Relaxed surfaces of AlSn6O8 (F-43m)

Miller indices refer to the conventional cell with roughly a = 10.2 Å. A slab's termination, or an adsorbate's site, needn't be the most stable one. Unless it was free, the lattice is the bulk crystal's, which may come from another functional.

A (111) slab (2 Al, 16 O and 12 Sn atoms, net moment 1.8 μB), relaxed in r2SCAN with the first 12 atoms held:
30
Lattice="7.2279 0 0 -3.614 6.2596 0 0 0 24.7609" pbc="T T F"
O 1.451 0.838 10.673
O 5.777 0.838 10.673
O 3.614 4.584 10.673
Sn 3.614 0.075 11.212
Sn 1.872 3.092 11.212
Sn 5.356 3.092 11.212
Al 0 0 11.265
O 3.614 2.087 11.719
O 0 0 13.042
Sn 0 2.011 14.269
Sn -1.872 5.254 14.269
Sn 1.872 5.254 14.269
O 3.614 2.087 7.325
Sn 1.944 1.123 8.301
Sn 5.284 1.123 8.301
Sn 3.614 4.014 8.301
O 3.614 0.195 9.165
O 1.976 3.032 9.165
O 5.252 3.032 9.165
O 1.556 0.898 15.089
O 5.672 0.898 15.089
O 3.614 4.463 15.089
O 0 2.483 16.672
O -1.464 5.018 16.672
O 1.464 5.018 16.672
Al 0 4.173 16.774
Sn 1.753 1.012 17.191
Sn 5.475 1.012 17.191
Sn 3.614 4.235 17.191
O 0 0 17.65

A (111) slab (4 Al, 32 O and 24 Sn atoms, net moment 1.8 μB), relaxed in r2SCAN with the first 24 atoms held:
60
Lattice="7.2279 0 0 0 12.5192 0 0 0 26.0832" pbc="T T F"
Sn 3.614 0.075 11.212
Sn 1.872 3.092 11.212
Sn 5.356 3.092 11.212
Sn 0 6.335 11.212
Sn 1.742 9.352 11.212
Sn 5.486 9.352 11.212
Al 0 0 11.265
Al 3.614 6.26 11.265
O 3.614 2.087 11.719
O 0 8.346 11.719
O 0 0 13.042
O 3.614 6.26 13.042
Sn 0 2.011 14.269
Sn 1.872 5.254 14.269
Sn 5.356 5.254 14.269
Sn 3.614 8.271 14.269
Sn 1.742 11.514 14.269
Sn 5.486 11.514 14.269
O 1.576 0.91 15.048
O 5.652 0.91 15.048
O 3.614 4.44 15.048
O 2.038 7.169 15.048
O 5.19 7.169 15.048
O 0 10.7 15.048
O 0 8.367 7.287
Sn 1.663 7.394 8.229
Sn 5.565 7.394 8.229
Sn 0 10.259 8.229
Sn 1.75 1.002 8.48
Sn 5.478 1.002 8.48
Sn 3.614 4.267 8.471
O 3.614 0.33 9.122
O 2.11 2.95 9.127
O 5.118 2.95 9.127
O 0 6.497 9.183
O 1.614 9.29 9.185
O 5.614 9.29 9.185
O 1.43 0.805 10.617
O 5.798 0.805 10.617
O 3.614 4.62 10.611
O 2.144 7.128 10.806
O 5.084 7.128 10.806
O 0 10.813 10.825
O 3.614 8.8 16.426
O 2.172 11.266 16.447
O 5.056 11.266 16.447
O 0 2.506 16.547
O 1.462 5.048 16.647
O 5.766 5.048 16.647
Al 0 4.192 16.744
Sn 1.88 7.359 17.143
Sn 5.348 7.359 17.143
Sn 0 10.481 17.14
Al 3.614 10.452 17.056
Sn 1.788 0.945 17.151
Sn 5.44 0.945 17.151
Sn 3.614 4.279 17.172
O 3.614 6.32 17.579
O 0 12.504 17.563
O 3.614 10.538 18.816

A (331) slab (5 Al, 40 O and 30 Sn atoms, net moment 1.4 μB), relaxed in r2SCAN with the first 32 atoms held:
75
Lattice="7.2279 0 0 3.614 15.753 0 0 0 27.5893" pbc="T T F"
O 1.451 5.973 11.531
O 5.777 5.973 11.531
Sn 3.614 5.064 11.746
Al 7.228 4.975 11.767
Sn 5.486 12.866 11.83
Sn 8.97 12.866 11.83
O 7.228 11.82 12.247
Sn 1.872 7.862 12.876
Sn 5.356 7.862 12.876
O 3.614 9.447 12.935
O 3.614 6.739 12.97
Sn 7.228 15.663 12.96
O 5.652 14.35 13.27
O 8.804 14.35 13.27
O 7.228 4.309 13.414
O 5.065 11.777 13.876
O 9.391 11.777 13.876
Al 3.614 10.778 14.112
Sn 7.228 10.868 14.091
Sn 1.742 2.917 14.175
Sn 5.486 2.917 14.175
O 7.228 1.87 14.592
Sn 5.486 13.665 15.221
Sn 8.97 13.665 15.221
Sn 7.228 5.714 15.305
O 7.228 12.543 15.315
O 7.228 15.251 15.28
O 1.576 4.401 15.615
O 5.652 4.401 15.615
O 3.614 10.113 15.759
O 2.163 1.828 16.221
O 5.065 1.828 16.221
Sn 1.733 0.635 7.309
Sn 5.495 0.635 7.309
O 7.228 15.509 8.009
Sn 7.228 3.788 8.261
O 3.614 15.464 8.267
O 1.496 2.348 8.553
O 5.732 2.348 8.553
Sn 1.745 6.94 9.607
Sn 5.483 6.94 9.607
Al 7.228 15.179 9.747
O 3.614 6.114 9.879
O 2.058 0.145 10.139
O 5.17 0.145 10.139
Sn 3.614 15.142 10.298
O 7.228 3.849 10.399
Sn 1.801 2.188 10.644
Sn 5.427 2.188 10.644
O 7.228 13.819 10.821
O 2.122 8.553 10.871
O 5.106 8.553 10.871
Sn 3.614 10.016 10.865
O 7.228 1.27 11.159
O 3.614 7.522 16.264
Sn 5.396 8.625 16.319
Sn 9.06 8.625 16.319
Sn 7.228 0.777 16.382
Al 3.614 0.833 16.456
Sn 1.687 3.582 17.595
Sn 5.541 3.582 17.595
O 7.228 2.388 17.677
O 5.685 6.979 17.659
O 8.771 6.979 17.659
Sn 3.614 11.154 17.669
Sn 3.614 6.258 17.888
O 5.101 9.702 18.097
O 9.355 9.702 18.097
O 3.614 0.354 18.155
O 7.228 4.845 18.166
Al 7.228 6.566 18.401
O 3.614 7.481 19.531
O 7.228 7.707 19.744
Sn 5.333 8.774 19.991
Sn 9.123 8.774 19.991

A (110) slab (3 Al, 24 O and 18 Sn atoms, net moment 2.7 μB), relaxed in r2SCAN:
45
Lattice="7.2279 0 0 0 10.2219 0 0 0 25.8344" pbc="T T F"
O 0 1.234 6.835
Sn 1.679 10.143 7.336
Sn 5.549 10.143 7.336
O 0 8.914 7.455
Sn 0 2.522 8.481
O 1.527 1.15 9.027
O 5.701 1.15 9.027
O 2.15 8.613 8.959
O 5.078 8.613 8.959
Sn 0 7.711 9.159
Al 3.614 7.951 9.524
O 0 9.243 10.592
O 3.614 6.717 10.713
Sn 1.645 0.26 10.889
Sn 5.583 0.26 10.889
Sn 1.834 5.062 11.159
Sn 5.394 5.062 11.159
O 3.614 3.985 11.337
O 0 1.524 11.473
Al 0 2.542 12.917
Sn 3.614 2.668 12.917
O 1.469 3.524 12.917
O 5.759 3.524 12.917
O 2.074 6.171 12.917
O 5.154 6.171 12.917
Sn 3.614 7.541 12.917
O 0 1.524 14.362
O 3.614 3.985 14.497
Sn 1.834 5.062 14.676
Sn 5.394 5.062 14.676
Sn 1.645 0.26 14.946
Sn 5.583 0.26 14.946
O 3.614 6.717 15.122
O 0 9.243 15.242
Al 3.614 7.951 16.311
Sn 0 7.711 16.675
O 1.527 1.15 16.808
O 5.701 1.15 16.808
O 2.15 8.613 16.875
O 5.078 8.613 16.875
Sn 0 2.522 17.354
O 0 8.914 18.379
Sn 1.679 10.143 18.498
Sn 5.549 10.143 18.498
O 0 1.234 19

A (311) slab (4 Al, 32 O and 24 Sn atoms), relaxed in r2SCAN with the first 25 atoms held:
60
Lattice="7.2279 0 0 -3.614 11.9862 0 0 0 26.2013" pbc="T T F"
O 2.163 5.886 10.863
O 5.065 5.886 10.863
O 0 7.488 11.159
O 2.038 1.565 11.553
O 5.19 1.565 11.553
Sn 0 5.488 11.707
Al 3.614 5.448 11.791
Sn -1.742 11.5 11.819
Sn 1.742 11.5 11.819
O 3.614 3.699 12.1
O 0 11.175 12.897
Sn 1.872 2.665 13.304
Sn 5.356 2.665 13.304
O 3.614 6.323 13.337
Sn 3.614 8.678 13.415
O 1.451 0.437 13.945
O 5.777 0.437 13.945
O 3.614 2.04 14.241
O -2.038 8.103 14.635
O 2.038 8.103 14.635
Sn 3.614 0.039 14.789
Al 0 0 14.873
Sn 1.872 6.052 14.901
Sn 5.356 6.052 14.901
O 3.614 10.237 15.182
Sn 0 7.034 6.943
O 0 4.959 7.327
Sn 1.881 1.596 7.479
Sn 5.347 1.596 7.479
O -1.47 11.617 8.08
O 1.47 11.617 8.08
O 0 1.176 8.255
O -1.528 6.875 8.398
O 1.528 6.875 8.398
Sn 1.671 4.818 8.734
Sn 5.557 4.818 8.734
Al 0 10.932 8.831
Sn 3.614 11.074 8.801
O 0 9.204 9.103
O 0 4.506 9.916
Sn -1.696 8.042 10.084
Sn 1.696 8.042 10.084
Sn 3.614 2.093 10.36
O 0 11.766 10.396
O 3.614 5.831 15.984
Sn -1.899 9.259 16.378
Sn 1.899 9.259 16.378
O 0 0.719 16.473
O -1.455 7.065 17.09
O 1.455 7.065 17.09
O 3.614 8.601 17.331
O 1.717 2.991 17.368
O 5.511 2.991 17.368
Sn 1.688 0.976 17.776
Sn 5.54 0.976 17.776
Al 0 6.526 17.776
Sn 3.614 6.573 17.947
Sn 0 3.444 18.171
O 0 5.249 18.889
O 0 1.59 19.021

A (311) slab (8 Al, 64 O and 48 Sn atoms), relaxed in r2SCAN with the first 50 atoms held:
120
Lattice="12.5192 0 0 4.1731 13.8405 0 0 0 26.2013" pbc="T T F"
O 6.26 0.372 10.863
O 7.097 3.15 10.863
O 8.346 7.292 10.863
O 9.184 10.07 10.863
O 9.256 4.759 11.159
O 11.342 11.679 11.159
O 2.087 1.5 11.553
O 2.996 4.517 11.553
O 4.173 8.42 11.553
O 5.083 11.437 11.553
Sn 7.34 5.336 11.707
Sn 9.427 12.256 11.707
Al 6.26 1.887 11.791
Sn 12.594 1.933 11.819
Sn 13.6 5.268 11.819
Al 8.346 8.808 11.791
Sn 14.681 8.853 11.819
Sn 15.687 12.188 11.819
O 4.584 2.392 12.1
O 6.671 9.313 12.1
O 12.786 3.694 12.897
O 14.873 10.614 12.897
Sn 3.092 1.023 13.304
O 7.097 1.635 13.337
Sn 4.098 4.358 13.304
Sn 5.179 7.943 13.304
O 9.184 8.555 13.337
Sn 6.184 11.279 13.304
Sn 9.352 0.955 13.415
Sn 11.438 7.875 13.415
O 0.838 1.263 13.945
O 2.087 5.405 13.945
O 2.924 8.183 13.945
O 4.173 12.325 13.945
O 2.996 2.871 14.241
O 5.083 9.791 14.241
O 9.256 2.63 14.635
O 10.433 6.533 14.635
O 11.342 9.55 14.635
O 12.519 13.453 14.635
Sn 1.081 3.449 14.789
Sn 3.167 10.369 14.789
Al 0 0 14.873
Sn 6.335 0.045 14.901
Sn 7.34 3.381 14.901
Al 2.087 6.92 14.873
Sn 8.421 6.966 14.901
Sn 9.427 10.301 14.901
O 10.844 0.505 15.182
O 12.931 7.425 15.182
Sn 8.822 4.889 6.939
Sn 10.908 11.807 6.939
O 6.835 5.488 7.318
O 8.921 12.407 7.318
Sn 2.064 1.329 7.463
Sn 3.076 4.647 7.475
Sn 4.155 8.249 7.464
Sn 5.159 11.569 7.476
O 12.787 2.153 8.078
O 13.637 4.968 8.079
O 14.876 9.072 8.077
O 15.72 11.889 8.08
O 3.215 6.571 8.247
O 5.3 13.492 8.25
O 8.228 3.474 8.395
O 9.108 6.397 8.395
O 10.313 10.392 8.395
O 11.195 13.314 8.395
Sn 5.095 0.206 8.727
Sn 6.218 3.929 8.729
Sn 7.181 7.126 8.727
Sn 8.304 10.85 8.727
Sn 11.645 0.251 8.803
Al 12.554 3.759 8.829
Sn 13.734 7.17 8.797
Al 14.64 10.676 8.829
O 10.901 4.261 9.101
O 12.986 11.174 9.101
O 6.401 5.618 9.909
O 8.488 12.538 9.908
Sn 9.297 2.973 10.082
Sn 10.276 6.224 10.082
Sn 11.382 9.893 10.082
Sn 12.363 13.144 10.081
Sn 3.046 2.857 10.355
O 13.356 3.518 10.394
Sn 5.133 9.777 10.356
O 15.443 10.437 10.394
O 6.41 1.866 15.921
O 8.496 8.786 15.921
Sn 11.592 6.182 16.364
O 2.998 6.618 16.385
Sn 13.678 13.102 16.364
O 5.084 13.535 16.385
Sn 10.175 2.659 16.523
Sn 12.261 9.58 16.524
Sn 2.816 0.55 16.848
O 8.215 3.718 16.841
Sn 4.907 7.472 16.84
O 10.302 10.639 16.84
O 5.963 5.57 16.968
O 8.051 12.49 16.965
O 8.746 6.464 17.133
O 10.835 13.383 17.131
O 9.003 1.083 17.253
O 11.088 8.004 17.253
Al 7.658 5.195 17.596
Al 9.746 12.116 17.594
Sn 7.062 1.497 17.898
Sn 9.148 8.417 17.897
Sn 2.29 5.981 18.324
Sn 4.375 12.878 18.317
O 3.404 4.217 18.638
O 5.496 11.115 18.621
Sn 5.169 4.974 18.767
O 4.253 6.788 18.772
Sn 7.257 11.88 18.76
O 6.333 13.69 18.775
O 7.04 4.888 19.256
O 9.127 11.806 19.254
